Relaxed structures: Fm-3m Pd(111) on P6/mmm SrPd5(0001)

4 cells of Pd(111) on 1 of SrPd5(0001), with [1-10] along [11-20]; the film is strained by −2.2% and −2.2% in the plane and +2.4% along its normal. The learned potential PET-MAD placed the film on the substrate, for up to three pairs of terminations. DFT then relaxed up to 6 Å on each side of the interface, with the rest of the substrate held and the rest of the film rigid, and the same atoms of each slab alone.

The interface (Pd39Sr3), relaxed in r2SCAN+rVV10:
42
Lattice="5.3874 0 0 -2.6937 4.6656 0 0 0 38.4" pbc="T T F"
Pd 2.695 1.562 6.916
Pd 0 3.116 6.917
Sr -0.001 0.004 7.219
Pd 2.694 0.002 9.125
Pd -1.346 2.334 9.126
Pd 1.347 2.333 9.126
Pd 2.694 1.556 11.3
Pd 0 3.112 11.301
Sr 5.386 0.001 11.375
Pd 2.689 0 13.477
Pd 1.342 2.334 13.472
Pd 4.037 2.334 13.477
Pd 2.676 1.562 15.634
Pd -0.006 3.109 15.645
Sr 5.376 0.002 15.824
Pd 2.676 0.011 17.816
Pd 1.338 2.331 17.824
Pd 4.017 2.333 17.816
Pd -0.011 1.536 20.043
Pd -1.365 3.889 20.042
Pd 1.349 3.892 20.044
Pd 2.682 1.552 20.064
Pd 4.037 0.767 22.346
Pd 1.34 0.765 22.35
Pd -0.002 3.099 22.357
Pd 2.691 3.104 22.35
Pd 1.354 2.314 24.648
Pd 4.048 2.314 24.646
Pd 0.008 4.647 24.646
Pd 2.701 4.647 24.651
Pd 0.03 1.522 26.942
Pd 2.724 1.522 26.942
Pd -1.316 3.855 26.942
Pd 1.377 3.855 26.942
Pd 1.378 0.741 29.223
Pd 4.072 0.741 29.223
Pd 0.031 3.074 29.223
Pd 2.725 3.074 29.223
Pd -1.314 2.299 31.532
Pd 1.38 2.299 31.532
Pd -2.661 4.631 31.532
Pd 0.033 4.631 31.532

The strained slab of Fm-3m Pd(111) alone (Pd24), relaxed in r2SCAN+rVV10:
24
Lattice="5.3874 0 0 -2.6937 4.6656 0 0 0 25.6" pbc="T T F"
Pd -0.032 1.552 7.047
Pd 2.662 1.552 7.047
Pd -1.379 3.885 7.047
Pd 1.315 3.885 7.047
Pd 1.323 0.77 9.354
Pd 4.017 0.77 9.354
Pd -0.024 3.103 9.354
Pd 2.67 3.103 9.354
Pd 1.327 2.323 11.648
Pd 4.021 2.323 11.648
Pd -0.02 4.656 11.648
Pd 2.674 4.656 11.648
Pd -0.012 1.54 13.941
Pd 2.682 1.54 13.941
Pd -1.359 3.873 13.941
Pd 1.335 3.873 13.941
Pd 1.336 0.759 16.221
Pd 4.03 0.759 16.221
Pd -0.011 3.092 16.221
Pd 2.683 3.092 16.221
Pd 1.337 2.317 18.53
Pd 4.031 2.317 18.53
Pd -0.009 4.65 18.53
Pd 2.684 4.65 18.53

The interface (Pd39Sr3), relaxed in r2SCAN+rVV10:
42
Lattice="5.3874 0 0 -2.6937 4.6656 0 0 0 38.4" pbc="T T F"
Pd 2.693 0.004 6.863
Pd -1.344 2.333 6.862
Pd 1.345 2.335 6.864
Sr 0.004 0.004 8.964
Pd 2.697 1.56 9.058
Pd 0.006 3.114 9.059
Pd 2.693 0 11.221
Pd -1.343 2.329 11.22
Pd 1.347 2.331 11.223
Sr 2.694 4.663 13.308
Pd 2.688 1.556 13.407
Pd 0.004 3.106 13.407
Pd 1.345 2.33 15.594
Pd 4.039 2.33 15.59
Pd -0.002 4.662 15.59
Sr 2.692 4.662 17.382
Pd 2.69 1.551 17.817
Pd -0.003 3.106 17.822
Pd 1.333 2.328 20.059
Pd 4.024 2.33 20.059
Pd -0.017 4.664 20.058
Pd 2.677 4.662 20.218
Pd 2.681 1.547 22.383
Pd -0.013 1.559 22.427
Pd -1.35 3.875 22.429
Pd 1.324 3.874 22.427
Pd 1.355 0.758 24.716
Pd 4.045 0.758 24.714
Pd 0.006 3.09 24.725
Pd 2.7 3.088 24.716
Pd -1.311 2.295 27.013
Pd 1.383 2.295 27.013
Pd -2.658 4.627 27.013
Pd 0.036 4.627 27.013
Pd 0.037 1.513 29.294
Pd 2.731 1.513 29.294
Pd -1.31 3.846 29.294
Pd 1.384 3.846 29.294
Pd 1.385 0.738 31.602
Pd 4.079 0.738 31.602
Pd 0.038 3.071 31.602
Pd 2.732 3.071 31.602
